Relaxed structures: In0.5Al0.125Ga0.375As/In0.4375Al0.5625As0.875Sb0.125 on InP(001)

Each layer is strained to the substrate's lattice, and an alloy is one quasirandom cell.

A superlattice of the two layers (Al16As44Ga7In25Sb4), relaxed in r2SCAN:
96
Lattice="8.3226 0 0 0 8.3226 0 0 0 35.3111" pbc="T T T"
In 8.275 0.035 0.748
Al 4.16 4.191 0.718
In 4.187 8.284 0.703
In 0 4.126 0.854
As 2.083 0.022 2.238
As 2.226 4.148 2.191
As 6.099 4.258 2.236
As 6.218 8.228 2.347
In 2.115 6.227 3.749
Ga 6.198 6.203 3.733
In 2.148 2.105 3.788
In 6.178 2.118 3.757
As 8.211 6.142 5.134
As 8.316 2.192 5.247
As 4.269 6.252 5.258
As 4.172 2.078 5.416
Ga 8.282 4.203 6.629
In 8.282 8.295 6.639
Ga 4.193 4.209 6.658
Al 4.199 8.285 6.671
As 2.072 4.268 7.941
As 6.244 4.172 8.048
As 2.181 8.217 8.037
As 6.139 0.004 8.147
In 2.115 2.111 9.445
Ga 6.213 2.114 9.448
Ga 2.115 6.212 9.429
Ga 6.219 6.223 9.439
As 0.003 6.255 10.72
As 8.215 2.064 10.834
As 4.17 6.134 10.828
As 4.278 2.188 10.94
Al 4.212 4.197 12.336
In 8.272 4.201 12.308
In 4.197 8.286 12.333
In 8.278 8.278 12.37
As 2.175 4.171 13.668
As 6.151 4.271 13.845
As 2.092 0.002 13.852
As 6.22 8.214 13.979
In 2.106 2.157 15.307
In 2.12 6.178 15.321
In 6.226 2.121 15.362
Ga 6.206 6.199 15.366
As 8.239 6.182 16.738
As 0.029 2.125 16.865
As 4.14 2.208 16.919
As 4.251 6.124 16.853
In 0.059 8.271 18.289
In 4.124 8.316 18.28
Al 4.181 4.174 18.356
In 8.296 4.201 18.44
As 2.218 4.267 19.816
As 6.096 4.144 19.899
As 2.106 8.229 19.907
Sb 6.241 0.03 20.003
In 2.124 2.113 21.341
Al 6.096 6.118 21.339
Al 2.233 6.222 21.292
Al 6.204 2.222 21.428
Sb 0.006 6.127 22.695
As 8.235 2.211 22.782
As 4.167 6.23 22.841
As 4.256 2.093 22.9
Al 4.195 4.165 24.23
Al 4.212 8.318 24.223
In 8.253 0.065 24.27
Al 8.284 4.091 24.309
As 2.096 4.14 25.492
As 2.193 0.013 25.593
As 6.222 4.154 25.69
As 6.107 0.002 25.802
In 2.127 2.121 27.111
Al 6.203 2.11 27.118
In 2.119 6.195 27.078
Al 6.211 6.207 27.099
As 8.235 2.083 28.501
As 8.23 6.229 28.474
As 4.262 2.215 28.6
As 4.266 6.106 28.586
In 4.154 0.003 29.968
In 0.017 8.301 30.047
Al 4.205 4.155 30.081
In 8.271 4.171 30.08
As 2.188 4.221 31.469
As 6.125 4.131 31.618
As 2.124 8.25 31.583
Sb 6.204 0.021 31.771
Al 2.222 6.199 32.918
In 2.114 2.112 33.059
Al 6.101 6.088 33.074
Al 6.205 2.229 33.172
Sb 0.04 6.19 34.374
As 8.238 2.131 34.513
As 4.118 6.12 34.496
As 4.242 2.193 34.622
